Relaxed surfaces of YHf3Ir2 (Fd-3m)

Miller indices refer to the conventional cell with roughly a = 12.6 Å. A slab's termination, or an adsorbate's site, needn't be the most stable one. Unless it was free, the lattice is the bulk crystal's, which may come from another functional.

A (531) slab (60 Hf, 40 Ir and 20 Y atoms), relaxed in r2SCAN with the first 69 atoms held:
120
Lattice="15.4561 0 0 -2.576 15.2399 0 0 0 29.9463" pbc="T T F"
Hf 0.689 8.911 11.935
Ir 12.88 8.921 11.916
Hf 12.191 3.716 12.145
Hf 6.095 5.556 12.183
Ir 5.571 8.779 12.177
Ir 6.65 0.699 12.263
Hf 11.937 0.362 12.393
Ir 14.378 1.337 12.61
Hf 3.519 10.346 12.716
Hf 13.823 6.605 12.754
Y 2.576 13.498 12.84
Hf 9.361 5.152 12.926
Hf 4.209 1.411 12.964
Ir 8.807 10.42 13.07
Hf 11.247 11.395 13.287
Ir 1.078 11.058 13.417
Ir 2.157 2.977 13.503
Hf 1.633 6.2 13.497
Hf 10.994 8.04 13.535
Hf 7.039 2.846 13.745
Ir 10.304 2.835 13.764
Y 1.288 0.218 13.907
Y 9.016 0.218 13.907
Y 7.728 7.838 13.907
Ir 5.152 12.84 14.049
Hf 8.417 12.83 14.068
Hf 4.463 7.635 14.278
Hf 13.823 9.475 14.316
Ir 13.299 12.698 14.31
Ir 14.378 4.618 14.396
Hf 4.209 4.281 14.526
Ir 6.65 5.255 14.744
Hf 11.247 14.265 14.849
Hf 6.095 10.524 14.887
Y 12.88 2.177 14.973
Hf 11.937 5.329 15.097
Hf 1.633 9.07 15.059
Ir 1.078 14.339 15.203
Hf 6.095 0.074 15.42
Ir 8.807 14.976 15.55
Ir 9.885 6.896 15.637
Hf 9.361 10.119 15.63
Hf 3.265 11.959 15.668
Hf -0.689 6.764 15.878
Ir 2.576 6.754 15.897
Y 1.288 4.137 16.04
Y 9.016 4.137 16.04
Y 0 11.757 16.04
Ir 0 1.519 16.183
Hf 3.265 1.509 16.201
Ir 8.147 1.377 16.443
Hf 12.191 11.554 16.411
Hf 6.095 13.394 16.449
Ir 6.65 8.537 16.53
Hf 11.937 8.199 16.659
Ir -1.078 9.174 16.877
Hf 6.095 2.944 16.982
Hf -1.633 14.443 17.02
Y 5.152 6.096 17.106
Hf 4.209 9.248 17.23
Hf 9.361 12.989 17.193
Ir 11.383 3.018 17.336
Hf 13.823 3.992 17.553
Ir 3.654 3.655 17.683
Hf 13.57 0.638 17.801
Ir 2.157 10.815 17.77
Hf 1.633 14.038 17.764
Hf 7.039 10.683 18.011
Ir 10.304 10.673 18.03
Ir 12.443 1.158 7.898
Hf 10.825 14.104 8.88
Ir 8.657 2.409 9.034
Hf 11.131 3.298 9.109
Hf 10.626 0.196 9.342
Y 14.186 7.439 9.651
Y 6.587 7.826 9.723
Ir 5.436 5.134 9.82
Hf 8.265 4.847 9.925
Ir 13.245 4.681 10.048
Hf 13.565 1.64 10.098
Ir 11.623 11.996 10.481
Hf 6.181 2.691 10.636
Y 10.204 9.526 10.645
Hf 11.274 6.308 10.757
Ir 1.081 6.44 10.994
Hf 9.255 12.889 11.034
Ir 8.825 7.077 11.203
Hf 3.553 7.373 11.223
Hf 9.265 2.15 11.449
Hf 3.381 4.257 11.486
Ir 7.156 14.387 11.54
Y 0.037 3.88 11.72
Y 6.373 11.531 11.678
Y -1.206 11.616 11.738
Hf 12.004 14.195 11.72
Y 10.258 0.513 18.171
Hf 11.178 5.391 18.241
Y 8.894 7.914 18.189
Y 1.33 8.083 18.287
Hf 6.957 0.031 18.477
Hf 1.02 2.163 18.515
Ir 0.576 5.299 18.496
Ir -1.109 12.546 18.647
Hf 4.124 12.166 18.773
Hf 13.891 6.754 18.896
Ir 6.421 13.312 18.95
Hf 11.883 13.254 19.183
Hf 4.134 1.587 19.309
Y 13.048 10.07 19.31
Ir 11.526 7.647 19.414
Hf 12.147 2.674 19.87
Ir 9.942 15.118 19.942
Hf -0.535 14.697 20.034
Y 2.808 4.639 20.124
Ir 2.415 14.484 20.073
Hf -0.504 4.15 20.539
Hf 14.643 1.059 20.836
Ir 1.8 1.975 20.886
Hf 12.257 5.503 21.076
Ir 13.208 3.202 22.078
